Relaxed structures: Pm-3m LaZn(110) on Fm-3m Cu(100)

2 cells of LaZn(110) on 6 of Cu(100), with [1-10] along [011]; the film is strained by +1.3% and −4.5% in the plane and +1.2% along its normal. The learned potential PET-MAD placed the film on the substrate, for up to three pairs of terminations. DFT then relaxed up to 6 Å on each side of the interface, with the rest of the substrate held and the rest of the film rigid, and the same atoms of each slab alone.

The interface (42 Cu, 10 La and 10 Zn atoms), relaxed in r2SCAN+rVV10:
62
Lattice="5.0479 0 0 0 7.5718 0 0 0 38.4" pbc="T T F"
Cu 0 2.523 7.405
Cu 2.524 2.523 7.405
Cu 0 5.047 7.405
Cu 2.524 5.047 7.405
Cu 0 7.57 7.405
Cu 2.524 7.57 7.405
Cu 1.261 1.261 9.123
Cu 3.785 1.261 9.123
Cu 1.261 3.784 9.123
Cu 3.785 3.784 9.123
Cu 1.261 6.308 9.123
Cu 3.785 6.308 9.123
Cu 0.001 0.001 10.901
Cu 2.525 0.001 10.901
Cu 0.001 2.525 10.901
Cu 2.525 2.525 10.901
Cu 0.001 5.049 10.901
Cu 2.525 5.049 10.901
Cu 1.262 1.262 12.655
Cu 3.786 1.262 12.655
Cu 1.262 3.786 12.655
Cu 3.786 3.786 12.655
Cu 1.262 6.31 12.655
Cu 3.786 6.31 12.655
Cu 0.006 -0.001 14.428
Cu 2.516 -0.001 14.428
Cu 0.002 2.527 14.44
Cu 2.52 2.527 14.44
Cu 0.002 5.041 14.441
Cu 2.52 5.041 14.441
Cu 1.26 1.248 16.227
Cu 3.784 1.257 16.177
Cu 1.26 3.777 16.23
Cu 3.784 3.781 16.231
Cu 1.26 6.32 16.224
Cu 3.784 6.312 16.173
Cu 2.519 2.502 17.991
Cu 5.047 2.502 17.992
Cu 0.004 5.057 17.975
Cu 2.515 5.056 17.974
Cu 2.555 7.568 17.997
Cu 5.012 7.568 17.996
Zn 3.78 1.558 19.917
Zn 3.78 5.976 19.875
La 1.254 3.8 20.406
La 1.255 7.55 20.621
La 3.773 3.437 22.868
La 3.772 7.227 22.934
Zn 1.248 5.415 23.23
Zn 1.249 1.728 23.253
Zn 3.771 1.736 25.703
La 1.247 3.629 25.703
Zn 3.771 5.522 25.703
La 1.247 7.415 25.703
La 3.773 3.618 28.24
La 3.773 7.404 28.24
Zn 1.25 1.734 28.605
Zn 1.25 5.52 28.605
Zn 3.776 1.737 30.74
Zn 3.776 5.523 30.74
La 1.252 3.632 31.102
La 1.252 7.418 31.102

The strained slab of Pm-3m LaZn(110) alone (10 La and 10 Zn atoms), relaxed in r2SCAN+rVV10:
20
Lattice="5.0479 0 0 0 7.5718 0 0 0 24" pbc="T T F"
La 1.24 3.581 6.646
La 1.24 7.365 6.645
Zn 3.763 1.685 6.94
Zn 3.763 5.47 6.941
Zn 1.232 1.683 9.117
Zn 1.232 5.47 9.118
La 3.757 3.573 9.449
La 3.757 7.359 9.448
Zn 3.758 1.687 11.986
La 1.234 3.58 11.986
Zn 3.758 5.473 11.986
La 1.234 7.366 11.986
La 3.76 3.57 14.523
La 3.76 7.356 14.523
Zn 1.237 1.685 14.888
Zn 1.237 5.471 14.888
Zn 3.763 1.689 17.023
Zn 3.763 5.474 17.023
La 1.238 3.583 17.384
La 1.238 7.369 17.384
